Relaxed structures: amorphous Y53Al35Zr12 oxide

A learned potential made each cell by melting and quenching, and DFT then relaxed it at 0 K.

A cell of the glass, with its volume free (Al13O61Y21Zr5), relaxed in r2SCAN+rVV10:
100
Lattice="10.8049 0 0 0 10.8049 0 0 0 10.8049" pbc="T T T"
O 0.958 1.926 0.024
O 3.924 8.977 0.038
O 0.303 5.05 0.197
O 8.14 6.014 0.168
Zr 1.866 8.461 0.251
O 8.217 0.799 0.491
O 9.294 3.41 0.636
Al 9.503 5.126 0.915
O 9.322 8.999 0.929
O 5.377 5.35 0.953
Y 10.392 0.355 1.055
Y 3.304 1.661 1.25
O 1.807 10.361 1.175
Y 7.305 9.749 1.438
O 5.771 7.932 1.619
Y 2.079 5.503 1.676
Al 4.529 9.122 1.655
O 5.097 10.747 1.727
Zr 7.725 2.493 1.776
O 1.036 7.53 1.792
O 2.534 3.447 2.306
Y 6.915 6.123 2.325
O 5.208 2.333 2.37
O 9.203 5.753 2.501
O 9.779 1.896 2.73
O 3.451 8.471 2.806
O 7.423 0.847 3.049
Y 10.04 7.982 3.079
O 7.875 8.445 3.135
O 10.6 10.213 3.098
O 7.205 3.974 3.175
Al 5.608 0.822 3.362
Y 1.954 9.917 3.442
O 2.727 1.145 3.637
O 0.635 5.027 3.613
O 3.41 5.732 3.574
Y 0.919 2.804 3.651
Y 4.179 3.589 3.943
Al 4.133 7.281 3.881
Al 9.755 5.186 4.15
O 5.846 6.967 4.203
O 5.716 9.98 4.194
Al 6.693 8.535 4.389
Zr 9.407 0.633 4.452
O 1.008 7.982 4.522
O 9.345 6.708 4.839
O 5.277 1.72 4.989
O 9.434 3.753 5.108
O 0.189 1.473 5.318
Y 7.316 3.31 5.42
O 2.29 3.456 5.356
Y 1.855 5.916 5.411
O 9.588 9.585 5.431
O 3.709 7.747 5.5
Al 0.423 9.122 5.712
O 8.026 1.241 5.803
O 1.904 10.079 5.789
O 5.271 4.526 5.958
Y 2.95 1.291 6.092
O 6.913 8.54 6.132
Y 6.275 10.779 6.334
Y 5.497 6.743 6.654
O 0.352 5.269 6.783
Y 8.903 7.483 6.783
Y 0.209 3.148 6.96
O 7.411 5.911 7.124
O 4.161 10.455 7.092
Zr 2.896 8.66 7.191
O 0.53 8.333 7.254
O 2.627 6.647 7.477
Al 5.347 3.795 7.592
O 4.032 2.712 7.737
O 6.991 3.111 7.679
O 1.652 1.594 7.938
O 4.663 8.144 8.284
O 9.08 9.039 8.44
O 6.548 0.295 8.48
O 9.462 6.373 8.744
Al 0.046 9.296 8.695
O 9.668 3.161 8.829
Y 0.964 6.046 8.785
Y 7.968 4.795 8.897
O 1.449 3.863 9.005
O 5.502 4.981 9.003
O 1.975 9.649 8.955
Al 2.888 2.729 9.065
Y 8.042 1.534 9.231
Y 4.74 10.288 9.22
Al 1.511 0.61 9.436
O 10.609 0.056 9.518
O 3.23 1.015 9.859
O 0.247 8.007 9.93
Zr 8.786 7.911 10.079
Al 0.101 3.367 10.215
O 6.895 8.589 10.229
Y 5.019 7.07 10.307
O 3.738 3.364 10.537
O 6.795 3.044 10.642
Al 5.322 4.034 10.617
O 2.762 6.64 10.636

A cell of the glass, with its volume free (Al14O59Y20Zr4), relaxed in r2SCAN+rVV10:
97
Lattice="10.8076 0 0 0 10.8076 0 0 0 10.8076" pbc="T T T"
Y 8.187 3.375 0.165
O 6.255 4.15 0.518
O 2.035 9.224 0.462
O 10.444 3.849 0.627
O 9.722 8.178 0.701
Y 4.113 9.962 0.732
O 6.485 10.429 0.651
O 0.802 1.002 0.818
Al 2.969 5.064 0.819
Y 9.973 6.016 1.088
O 1.595 6.19 1.149
O 2.588 3.451 1.18
O 7.965 1.468 1.319
Zr 0.28 9.794 1.27
O 6.438 7.276 1.636
O 4.633 1.211 1.707
O 4.338 5.743 1.671
Zr 0.853 2.757 1.807
Y 7.774 9.011 1.852
Al 6.358 0.965 1.981
Y 5.868 4.363 2.585
Al 4.832 7.158 2.623
O 8.057 5.163 2.711
O 4.531 8.914 2.778
O 9.77 10.133 2.845
Al 3.505 1.272 2.99
Al 1.512 6.483 3.007
O 1.172 8.392 2.952
O 2.494 10.622 3
O 10.058 2.763 3.157
O 10.46 6.417 3.187
O 6.851 10.594 3.243
O 6.569 2.355 3.322
Al 2.833 8.899 3.524
Y 8.704 1.12 3.605
O 2.198 2.298 3.586
O 3.152 7.031 3.625
O 1.457 4.774 3.698
Al 7.473 6.492 3.798
O 8.052 8.119 3.789
O 5.715 6.345 3.973
Y 9.801 4.632 4.212
O 4.398 3.712 4.328
Y 10.182 8.317 4.318
O 4.397 1.013 4.568
Al 5.498 2.394 4.746
Al 2.625 3.821 4.689
Y 5.635 9.864 4.967
Y 1.923 0.652 5.152
O 3.279 9.224 5.241
O 8.209 5.884 5.283
O 0.307 9.915 5.507
O 8.281 0.075 5.629
O 10.543 1.64 5.626
O 0.816 7.259 5.731
Y 4.182 6.811 5.761
O 6.607 2.602 6.074
O 2.713 5.168 6.083
Al 9.917 0.122 6.247
O 2.13 2.747 6.166
O 10.71 4.512 6.245
O 6.042 8.078 6.321
Al 1.12 5.786 6.54
Al 0.417 2.867 6.661
O 5.397 0.033 7.026
O 5.411 5.387 6.955
Y 1.67 8.865 7.022
Zr 7.313 6.525 7.088
Al 6.176 3.835 7.265
O 2.091 0.23 7.374
Y 7.409 0.883 7.555
O 9.196 6.995 7.709
O 7.69 4.528 7.831
O 3.412 7.774 7.776
O 9.805 10.752 7.942
Zr 3.793 1.135 8.129
O 4.904 2.909 8.068
O 10.597 2.786 8.282
Y 3.087 4.253 8.266
O 1.192 5.669 8.318
Y 9.784 4.954 8.493
Y 5.386 8.95 8.485
O 6.759 7.289 8.911
O 0.695 8.659 8.939
O 7.4 10.036 9.024
O 2.432 2.296 9.059
Y 9.312 8.738 9.149
Y 0.527 0.996 9.292
O 7.809 1.85 9.475
O 4.22 10.678 9.493
Y 2.374 7.473 9.868
O 3.555 5.444 9.997
O 8.667 5.496 10.291
O 4.475 8.083 10.418
Al 7.853 0.371 10.475
Y 5.833 6.219 10.574
O 9.561 10.541 10.649

A cell of the glass, with its volume free (Al14O61Y20Zr5), relaxed in r2SCAN+rVV10:
100
Lattice="10.9454 0 0 0 10.9454 0 0 0 10.9454" pbc="T T T"
O 8.014 10.587 0.144
Al 10.138 3.71 0.176
Y 2.239 5.834 0.288
O 6.316 8.076 0.31
Y 4.047 8.998 0.527
O 5.87 4.74 0.737
O 8.781 6.49 0.799
Y 10.033 0.61 0.894
O 0.684 7.371 0.998
O 8.725 2.589 1.116
Al 7.117 9.456 1.122
Al 1.182 9.048 1.252
O 3.678 6.962 1.474
O 5.625 10.26 1.493
O 2.629 3.942 1.604
O 10.595 4.543 1.677
O 3.698 1.348 1.859
O 10.7 9.786 1.858
Y 6.91 6.552 2.028
Zr 10.287 6.572 2.321
O 2.58 9.382 2.264
Al 5.236 0.696 2.397
O 7.856 8.574 2.442
Al 8.131 2.118 2.742
Y 4.574 3.796 2.704
O 6.32 2.087 2.802
O 8.759 0.523 2.867
Zr 1.079 3.722 2.864
O 0.755 1.748 3.004
O 1.091 5.836 3.264
O 8.66 5.959 3.438
Y 2.931 7.327 3.546
Y 2.498 0.323 3.576
Y 9.313 9.578 3.732
O 6.202 4.951 3.755
O 4.879 0.016 3.98
O 8.836 2.986 4.102
O 10.804 7.873 4.086
O 3.646 5.141 4.202
O 3.674 2.437 4.341
O 5.001 7.473 4.389
O 2.755 9.391 4.814
O 0.241 10.635 4.804
O 0.839 3.768 4.876
Zr 8.013 4.685 4.888
Al 5.165 5.841 5.049
Y 10.587 1.789 5.243
Y 5.508 1.629 5.351
Y 0.415 5.895 5.479
O 8.158 8.883 5.614
Y 4.835 9.379 5.571
Zr 0.976 8.99 5.708
O 2.183 7.153 5.827
Y 2.877 3.62 5.969
O 9.351 5.479 6.12
O 6.67 5.642 6.192
O 8.826 0.677 6.298
O 7.184 3.108 6.423
O 1.471 1.825 6.619
Al 7.846 10.227 6.644
O 6.265 10.915 6.583
O 3.835 0.223 6.677
O 4.372 5.198 6.655
O 10.753 7.843 6.942
O 4.746 2.744 7.066
Y 8.602 7.24 7.112
Al 5.861 4.217 7.236
Al 8.349 2.079 7.305
O 5.033 8.082 7.347
Al 2.316 0.511 7.427
O 9.921 2.772 7.355
O 1.276 4.897 7.456
O 1.459 9.932 7.498
Y 3.31 6.752 7.71
O 7.862 9.479 8.295
Y 5.066 0.828 8.521
Y 0.67 2.798 8.594
O 7.674 1.375 8.828
Al 0.503 5.829 8.774
O 2.612 1.358 8.963
O 6.114 4.314 8.965
O 7.471 6.753 8.996
O 10.002 6.781 9.077
Zr 6.017 8.172 9.116
Y 0.43 8.903 9.126
O 1.745 6.981 9.235
Al 8.428 10.753 9.41
O 4.989 9.858 9.583
O 10.152 10.69 9.6
O 4.585 6.77 9.657
O 3.436 4.371 10.039
O 0.49 4.626 10.048
Al 8.706 6.068 10.046
O 8.816 4.305 10.077
Al 5.032 5.104 10.116
O 5.153 1.933 10.416
Y 7.044 2.991 10.555
O 1.901 9.482 10.658
O 0.215 2.256 10.793
Y 3.088 2.312 10.897

A cell of the glass, with its volume free (Al13O61Y21Zr5), relaxed in r2SCAN+rVV10:
100
Lattice="10.9321 0 0 0 10.9321 0 0 0 10.9321" pbc="T T T"
O 4.161 7.99 0.226
Al 4.942 9.524 0.419
O 8.803 5.359 0.462
Al 4.345 6.229 0.466
Y 7.854 7.423 0.631
O 0.865 7.755 0.668
O 4.132 2.366 0.848
Y 1.408 9.776 0.788
O 6.546 9.365 1.084
O 0.05 2.914 1.201
O 0.773 5.315 1.305
Y 2.126 3.543 1.4
O 5.945 6.377 1.431
O 3.881 10.369 1.616
O 7.5 3.384 1.664
O 3.455 5.33 1.729
Y 5.424 4.072 1.792
Zr 9.872 1.388 1.946
O 7.968 0.671 2.103
Al 4.037 1.154 2.115
O 0.051 10.78 2.348
Y 9.788 4.679 2.386
Y 1.886 6.786 2.602
O 2.492 1.635 2.772
O 8.239 7.752 2.8
O 1.96 8.998 2.825
O 5.336 1.566 3.19
Y 7.443 9.773 3.155
Al 3.73 9.246 3.254
O 9.532 2.61 3.544
Y 7.334 2.388 3.706
Y 5.989 6.912 3.695
O 3.749 7.478 3.719
O 5.459 9.33 3.68
O 5.518 4.744 3.765
O 1.771 4.002 3.866
O 8.345 5.288 3.993
O 0.246 6.172 4.032
Al 2.268 2.376 4.35
Y 1.01 10.307 4.4
O 3.264 10.202 4.698
O 7.268 0.45 4.831
Y 9.331 7.324 4.878
O 0.889 1.493 5.015
Al 1.212 5.136 5.14
O 9.93 9.622 5.054
Y 4.985 0.501 5.281
O 3.687 2.38 5.359
O 7.504 8.667 5.422
Y 4.536 4.444 5.646
Al 7.906 4.758 5.579
O 6.664 3.494 5.759
O 2.678 5.787 5.854
O 5.339 6.663 5.909
Y 3.548 7.968 6
Zr 8.426 10.372 6.166
Zr 10.631 2.428 6.354
O 8.026 6.268 6.447
O 9.121 3.866 6.451
O 0.8 4.151 6.573
O 1.55 9.485 6.63
O 10.663 6.979 6.704
O 9.056 1.243 6.87
O 4.901 9.354 7.161
O 5.959 0.927 7.316
Y 6.673 7.794 7.372
Al 0.774 8.113 7.479
Y 7.435 2.564 7.645
O 0.658 1.572 7.879
O 2.363 7.369 7.941
O 4.353 4.242 7.991
O 8.032 9.683 8.032
Y 2.151 5.092 8.166
Y 9.365 5.581 8.156
Al 4.971 10.728 8.258
O 3.461 0.756 8.377
Zr 1.64 10.738 8.471
O 10.859 9.125 8.646
O 7.133 4.736 8.737
O 5.02 6.977 8.848
Al 5.471 5.266 8.934
O 9.323 3.447 9.02
O 8.374 7.337 9.162
Al 9.192 8.915 9.158
O 0.321 5.68 9.281
Al 3.377 7.754 9.433
Y 4.192 2.543 9.582
O 2.658 9.378 9.651
O 6.584 2.252 9.817
Y 0.128 2.43 9.885
O 2.167 3.401 9.948
O 5.42 10.481 9.942
O 2.763 6.216 10.219
O 0.95 0.445 10.283
Zr 7.982 3.611 10.57
O 5.08 4.729 10.559
Y 7.485 0.179 10.838
Al 1.007 6.248 10.761
O 8.908 9.465 10.776
O 9.085 1.73 10.903

A cell of the glass, with its volume free (Al14O59Y20Zr4), relaxed in r2SCAN+rVV10:
97
Lattice="10.6111 0 0 0 10.6111 0 0 0 10.6111" pbc="T T T"
O 6.715 8.796 0.086
O 2.264 9.389 0.1
Al 7.015 10.496 0.12
O 9.832 7.899 0.286
Al 4.81 2.174 0.389
O 5.472 0.541 0.768
Y 10.451 5.588 0.794
Y 3.435 5.807 0.966
O 6.658 2.982 1.207
O 1.451 4.038 1.249
O 4.644 7.574 1.156
O 8.171 0.564 1.266
O 4.138 3.501 1.448
Y 1.905 0.326 1.57
O 8.077 6.646 1.629
O 10.594 1.453 1.698
O 9.455 3.834 1.791
Al 9.439 7.955 2.024
O 0.182 9.521 2.324
Al 9.47 0.131 2.39
Al 0.433 3.077 2.438
Y 6.319 7.983 2.5
Y 7.46 4.68 2.593
O 10.534 6.738 2.747
O 8.371 9.108 2.79
Y 6.641 1.205 2.875
O 2.891 6.349 2.941
O 3.074 9.643 2.88
O 2.035 2.187 3.037
Al 3.663 2.825 2.959
O 4.529 1.397 3.42
Y 1.563 8.087 3.492
O 6.049 6.124 3.745
O 5.969 9.877 3.832
O 8.83 0.948 3.879
O 6.782 2.982 4.229
O 0.258 3.641 4.169
O 3.912 3.777 4.442
O 8.506 4.985 4.479
Zr 4.011 10.228 4.489
Y 3.957 6.051 4.763
Y 10.47 5.827 4.888
Y 8.483 9.594 5.014
Y 9.059 2.781 5.234
O 9.933 7.929 5.17
Y 2.016 2.806 5.348
O 1.855 6.754 5.286
O 1.93 9.316 5.287
Al 5.456 3.339 5.358
O 7.163 7.946 5.55
O 4.367 8.41 5.72
O 2.989 0.872 5.805
Zr 7.249 5.982 5.818
O 0.438 1.512 6.084
O 5.457 4.95 6.156
Al 1.208 10.51 6.374
O 5.205 2.173 6.602
O 7.613 0.028 6.767
O 7.797 3.821 6.801
O 9.133 6.183 6.832
O 10.199 9.788 6.814
Zr 2.689 8.021 6.903
Al 9.809 7.918 7.007
O 10.486 4.053 7.061
O 3.049 5.916 7.167
Y 6.18 8.804 7.348
O 2.181 2.847 7.552
Al 0.412 2.467 7.765
O 2.173 9.937 7.838
Y 3.668 1.227 7.949
Y 6.984 1.896 7.865
O 6.686 6.622 7.853
O 0.768 7.545 7.889
O 9.452 1.669 7.995
Al 8.96 4.624 7.96
Al 9.082 10.428 8.146
Y 4.838 5.51 8.335
O 8.613 8.572 8.255
Y 1.37 5.331 8.452
O 4.223 7.798 8.48
O 5.217 10.446 8.549
O 8.107 3.52 9.333
O 9.619 5.595 9.336
O 7.814 0.519 9.366
O 5.452 2.788 9.433
O 0.624 3.009 9.545
O 3.102 4.523 9.649
O 10.347 10.417 9.621
Zr 0.718 8.676 9.723
Y 7.849 7.069 9.857
Al 6.673 3.815 10.27
O 6.127 5.452 10.294
Y 4.391 9.091 10.256
Y 9.393 1.902 10.37
Al 2.174 3.228 10.426
O 1.59 6.611 10.383
O 3.072 1.682 10.509

A cell of the glass, with its volume free (Al13O61Y21Zr5), relaxed in r2SCAN+rVV10:
100
Lattice="10.8669 0 0 0 10.8669 0 0 0 10.8669" pbc="T T T"
O 7.346 7.988 0.144
O 5.694 10.053 0.111
Al 4.777 2.884 0.357
Y 2.228 4.494 0.415
O 2.337 10.107 0.389
Zr 8.163 2.57 0.49
Al 9.574 5.104 0.458
O 10.112 9.486 0.815
Y 7.863 10.05 0.989
O 9.501 6.645 1.155
O 6.129 5.701 1.278
O 3.267 6.317 1.316
O 1.071 2.389 1.423
Y 4.156 10.451 1.63
Al 10.576 7.892 1.704
Y 0.717 0.289 1.755
O 9.363 3.881 1.75
O 4.09 3.285 1.938
O 8.107 1.15 1.956
Y 7.577 7.112 2.238
O 1.412 7.995 2.198
O 1.179 5.156 2.305
O 6.824 3.318 2.504
Zr 5.3 4.795 2.839
Al 2.312 6.411 2.823
O 7.133 9.157 2.822
O 5.406 0.794 2.95
Zr 0.315 3.494 2.988
O 2.455 0.234 3.067
Al 6.876 1.68 3.087
O 9.665 7.895 3.289
O 4.24 8.99 3.316
O 10.143 10.783 3.53
O 3.63 5.473 3.813
Y 3.699 2.06 3.901
O 6.805 5.771 3.921
O 1.74 2.822 4.245
Y 8.299 4 4.249
Y 2.286 9.162 4.182
Al 9.626 9.303 4.299
O 9.948 2.414 4.367
O 10.294 4.849 4.445
Y 5.935 9.846 4.516
O 1.88 6.909 4.601
O 7.521 1.646 4.72
O 5.24 3.548 4.797
Al 9.19 0.859 4.887
O 8.315 9.961 5.298
Al 2.905 5.675 5.422
Y 10.616 6.684 5.431
O 0.132 8.931 5.39
O 4.807 0.947 5.617
Y 0.61 2.72 6.142
O 8.522 6.751 6.083
O 5.897 8.311 6.09
O 3.015 9.85 6.112
Y 6.222 5.999 6.156
O 7.675 4.057 6.322
O 10.136 0.787 6.44
O 2.068 4.465 6.385
Zr 6.021 2.667 6.556
O 3.996 6.31 6.634
Al 3.667 0.576 6.922
O 1.987 1.172 7.137
Y 0.832 10.045 7.136
Y 7.897 8.573 7.203
Y 4.11 8.382 7.535
O 10.722 6.246 7.629
O 5.583 4.381 7.729
O 7.101 1.386 7.764
O 4.455 2.035 7.929
O 10.168 3.235 7.942
Y 8.839 5.165 7.898
O 1.899 8.275 8.09
Y 3.408 4.296 8.166
O 7.12 6.628 8.277
Y 9.195 0.994 8.481
O 9.532 9.393 8.482
O 4.001 10.523 8.472
O 6.448 9.585 8.57
Al 1.023 6.856 8.737
Zr 5.836 0.677 9.299
O 0.463 10.831 9.348
O 1.834 3.004 9.427
O 2.352 5.934 9.424
Al 0.105 3.29 9.508
Y 2.452 0.882 9.574
O 4.705 7.607 9.681
Y 6.13 5.493 9.94
Al 10.572 9.314 9.923
Al 6.095 8.62 10
O 7.804 0.659 10.208
O 8.272 4.643 10.188
O 0.501 7.768 10.215
O 9.862 2.184 10.311
O 4.229 4.244 10.279
O 0.118 4.799 10.376
O 6.349 2.729 10.501
O 4.22 1.299 10.803
Y 2.723 7.843 10.792
